Relaxed point defects in ONdSeLi3Te (P4/nmm)

Each is one defect in a periodic cell, named by the atoms that it adds and removes. Nearby atoms may have rearranged, and its site needn't be the most stable one. Unless it was free, the lattice is the bulk crystal's, which may come from another functional.

N in place of one O atom (Li48NNd16O15Se16Te16, charge -1), relaxed in r2SCAN+rVV10:
112
Lattice="8.3233 8.3233 0 -8.3233 8.3233 0 0 0 15.6311" pbc="T T T"
O -1.039 5.201 0.001
O 3.121 5.216 0.019
O -3.093 7.253 -0.001
O 1.041 7.283 0
O 5.201 7.284 -0.001
O 3.121 9.363 -0.002
O 5.201 11.443 -0.001
O -3.094 11.472 -0.001
O -1.041 13.525 -0.001
O 3.122 13.512 0.018
Nd -3.122 5.205 1.105
Nd 1.042 5.197 1.105
Nd -7.231 9.365 1.094
Nd -3.177 9.362 1.093
Nd 1.03 9.364 1.099
Nd 5.211 9.364 1.099
Nd -3.124 13.521 1.104
Nd 1.041 13.529 1.104
Se -1.06 3.132 2.869
Se 3.121 3.148 2.888
Se -5.203 7.255 2.888
Se -1.021 7.269 2.869
Se 3.121 7.289 2.865
Se 7.265 7.272 2.866
Se 3.122 11.436 2.866
Se -1.025 11.453 2.867
Li 1.033 3.126 4.37
Li -1.04 5.201 4.373
Li 3.122 5.211 4.379
Li -3.115 7.275 4.37
Li 1.043 7.279 4.376
Li 5.199 7.28 4.374
Li -5.202 9.363 4.363
Li -1.037 9.362 4.354
Li 3.121 9.363 4.367
Li 7.28 9.363 4.354
Li -3.116 11.449 4.371
Li 1.042 11.446 4.374
Li 5.198 11.446 4.376
Li -1.041 13.524 4.371
Li 3.121 13.514 4.38
Li 1.033 15.599 4.37
Te 1.039 1.04 6.093
Te -3.121 5.201 6.106
Te 1.041 5.202 6.105
Te 5.202 5.202 6.104
Te -3.121 9.362 6.093
Te 1.04 9.363 6.099
Te 5.201 9.362 6.099
Te 1.04 13.524 6.105
Li -1.04 1.039 7.811
Li 1.043 3.118 7.812
Li -5.203 5.202 7.822
Li -1.041 5.201 7.817
Li 3.121 5.2 7.823
Li -7.281 7.284 7.812
Li -3.123 7.284 7.812
Li 1.042 7.283 7.812
Li 5.201 7.283 7.812
Li -5.203 9.362 7.817
Li -1.042 9.363 7.811
Li 3.121 9.363 7.818
Li -3.123 11.441 7.811
Li 1.042 11.443 7.812
Li 5.201 11.443 7.812
Li -1.041 13.525 7.817
Te -1.041 3.121 9.523
Te 3.121 3.121 9.537
Te -5.202 7.281 9.537
Te -1.04 7.282 9.524
Te 3.121 7.282 9.531
Te 7.282 7.282 9.524
Te -1.04 11.444 9.524
Te 3.121 11.444 9.531
Li -1.03 9.363 11.246
Li 7.273 9.363 11.246
Li -3.119 3.118 11.259
Li 1.033 3.126 11.264
Li -1.04 5.201 11.253
Li 3.12 5.204 11.27
Li -3.115 7.276 11.264
Li 1.038 7.285 11.259
Li 5.204 7.285 11.26
Li -5.202 9.363 11.261
Li 3.122 9.363 11.257
Li -3.116 11.45 11.263
Li 1.038 11.441 11.26
Li -1.04 13.524 11.254
Li 3.122 13.521 11.271
Li 1.034 15.599 11.263
Se 1.013 1.038 12.741
Se -3.095 9.363 12.742
Se -3.109 5.183 12.761
Se 1.028 5.219 12.761
Se 5.212 5.218 12.76
Se 1.05 9.362 12.764
Se 5.193 9.364 12.764
Se 1.031 13.507 12.761
Nd -1.036 3.12 14.524
Nd -5.201 7.337 14.535
Nd -1.044 7.283 14.523
Nd 3.122 7.271 14.529
Nd -5.203 11.391 14.534
Nd -1.045 11.443 14.523
Nd 3.122 11.454 14.53
Nd -1.037 15.607 14.523
O 1.011 3.15 15.629
N -5.203 9.364 15.628
O -1.026 9.363 15.61
O 7.268 9.363 15.609
O 1.041 11.443 15.628
O 1.012 15.579 15.629

N in place of one O atom (Li48NNd16O15Se16Te16, charge +1), loosely relaxed in r2SCAN+rVV10:
112
Lattice="8.3233 8.3233 0 -8.3233 8.3233 0 0 0 15.6311" pbc="T T T"
O 1.742 2.422 0
O -0.979 5.141 0
O -5.235 5.235 0.001
O 1.024 7.301 0.016
O 5.178 7.307 0
O -3.221 7.382 0
O -1.073 9.398 0
O 3.101 9.386 0
O 7.26 9.384 0.036
N -5.496 9.656 0.001
O 1.027 11.458 0.001
O -1.057 13.542 0
O 0.966 15.578 0.053
Nd 5.192 5.229 1.123
Nd -3.161 5.252 1.079
Nd 1.098 5.303 1.141
Nd 1.008 9.402 1.121
Nd 5.152 9.372 1.134
Nd -3.211 9.505 1.113
Nd 1.008 13.498 1.141
Nd -7.41 9.151 1.388
Se -0.968 3.101 2.793
Se -1.032 7.255 2.808
Se 3.085 7.279 2.841
Se -1.049 11.434 2.844
Se 3.136 11.453 2.833
Se 7.221 7.243 2.904
Se -5.236 7.284 2.856
Se -5.147 11.49 2.886
Li -3.101 3.124 4.345
Li -1.017 5.185 4.349
Li 1.082 3.136 4.377
Li 3.134 5.2 4.408
Li -3.116 7.278 4.362
Li 1.023 7.276 4.391
Li 5.163 7.271 4.419
Li -1.045 9.349 4.357
Li -5.177 9.387 4.388
Li 3.105 9.376 4.371
Li 7.269 9.369 4.409
Li 1.039 11.435 4.374
Li -3.115 11.451 4.413
Li -1.057 13.49 4.41
Li 3.123 13.513 4.38
Li 1.028 15.574 4.437
Te -3.103 5.194 6.068
Te 1.041 5.202 6.102
Te 5.199 5.201 6.127
Te -3.107 9.347 6.098
Te -7.275 9.367 6.081
Te 1.033 9.358 6.088
Te 5.185 9.376 6.082
Te 1.046 13.502 6.098
Li -1.042 1.045 7.796
Li -3.119 3.126 7.81
Li 1.044 3.119 7.812
Li -5.186 5.196 7.803
Li -1.038 5.2 7.817
Li 3.116 5.204 7.839
Li -7.27 7.278 7.804
Li -3.104 7.266 7.813
Li 1.036 7.282 7.817
Li 5.194 7.292 7.814
Li -1.035 9.348 7.831
Li -5.192 9.353 7.818
Li 3.113 9.372 7.817
Li -3.116 11.432 7.823
Li 1.052 11.434 7.813
Li -1.037 13.522 7.818
Te -1.038 3.122 9.527
Te -5.186 7.267 9.533
Te 3.109 7.3 9.549
Te 7.284 7.286 9.505
Te -5.204 11.437 9.55
Te -1.017 11.439 9.533
Te 3.128 11.452 9.542
Te -1.033 7.265 9.562
Li -3.113 3.137 11.243
Li 3.117 5.217 11.22
Li 5.214 7.322 11.218
Li -5.226 9.34 11.239
Li -1.029 9.363 11.248
Li 7.287 9.353 11.219
Li -3.089 11.457 11.198
Li -1.004 13.542 11.218
Li 1.034 15.6 11.224
Li 1.026 3.082 11.26
Li -5.186 5.205 11.272
Li -1.021 5.18 11.278
Li -3.117 7.276 11.275
Li 1.037 7.265 11.29
Li 3.11 9.38 11.258
Li 1.05 11.446 11.262
Se 5.243 5.262 12.728
Se -7.329 9.312 12.747
Se 1.061 5.134 12.84
Se -3.09 5.192 12.824
Se -3.126 9.396 12.776
Se 1.032 9.35 12.8
Se 5.208 9.399 12.792
Se 1.052 13.534 12.79
Nd -4.988 11.57 14.241
Nd -1.142 3.064 14.488
Nd 3.113 7.332 14.497
Nd 7.256 7.293 14.507
Nd -5.343 7.373 14.517
Nd -1.01 11.476 14.489
Nd 3.082 11.478 14.507
Nd -1.089 7.322 14.552
O 3.103 5.225 15.595
O -3.094 11.518 15.576
O 5.183 11.461 15.614
